Relaxed surfaces of CdZn3Te4 (P-43m)

Miller indices refer to the conventional cell with roughly a = 6.3 Å. A slab's termination, or an adsorbate's site, needn't be the most stable one. Unless it was free, the lattice is the bulk crystal's, which may come from another functional.

A (110) slab (3 Cd, 12 Te and 9 Zn atoms), relaxed in r2SCAN+rVV10:
24
Lattice="6.1919 0 0 0 8.7567 0 0 0 27.515" pbc="T T F"
Te 1.186 8.539 6.884
Zn 2.993 7.425 8.018
Te 4.438 1.939 9.134
Zn 0.183 0.131 9.23
Te 4.793 6.63 9.556
Cd 5.902 4.074 9.808
Zn 3.283 2.079 11.484
Te 1.655 8.749 11.466
Te 1.737 4.315 11.642
Zn 3.142 6.584 11.606
Te 4.66 2.238 13.757
Zn 0.119 4.307 13.757
Te 4.657 6.415 13.757
Cd 0.06 8.71 13.757
Te 1.737 4.315 15.873
Zn 3.142 6.584 15.909
Zn 3.283 2.079 16.031
Te 1.655 8.749 16.049
Cd 5.902 4.074 17.707
Te 4.793 6.63 17.959
Zn 0.183 0.131 18.285
Te 4.438 1.939 18.381
Zn 2.993 7.425 19.497
Te 1.186 8.539 20.631

A (110) slab (5 Cd, 20 Te and 15 Zn atoms), relaxed in r2SCAN+rVV10 with the first 16 atoms held:
40
Lattice="6.1919 0 0 0 8.7567 0 0 0 34.168" pbc="T T F"
Zn 0 0 13.843
Te 4.583 2.104 13.843
Cd 0 4.378 13.843
Te 4.583 6.653 13.843
Te 1.608 0 15.947
Zn 3.096 2.189 16.032
Zn 3.096 6.567 16.032
Te 1.608 4.378 16.118
Cd 0 0 18.221
Te 4.583 2.275 18.221
Zn 0 4.378 18.221
Te 4.583 6.482 18.221
Te 1.608 4.378 20.325
Zn 3.096 2.189 20.41
Zn 3.096 6.567 20.41
Te 1.608 0 20.496
Te 1.655 0 6.949
Te 1.378 4.378 7.155
Zn 2.658 2.225 7.834
Zn 2.658 6.532 7.834
Cd 0.077 0 9.258
Zn 0.021 4.378 9.402
Te 4.614 2.261 9.526
Te 4.614 6.495 9.526
Te 1.606 4.378 11.552
Te 1.557 0 11.685
Zn 3.08 2.169 11.686
Zn 3.08 6.588 11.686
Zn 6.184 0 22.582
Te 4.565 2.105 22.617
Cd 6.186 4.378 22.582
Te 4.565 6.652 22.617
Te 1.626 0 24.679
Zn 3.128 2.185 24.87
Te 1.615 4.378 24.86
Zn 3.128 6.572 24.87
Zn 5.726 4.378 26.386
Cd 5.743 0 26.465
Te 4.419 2.297 27.147
Te 4.419 6.459 27.147
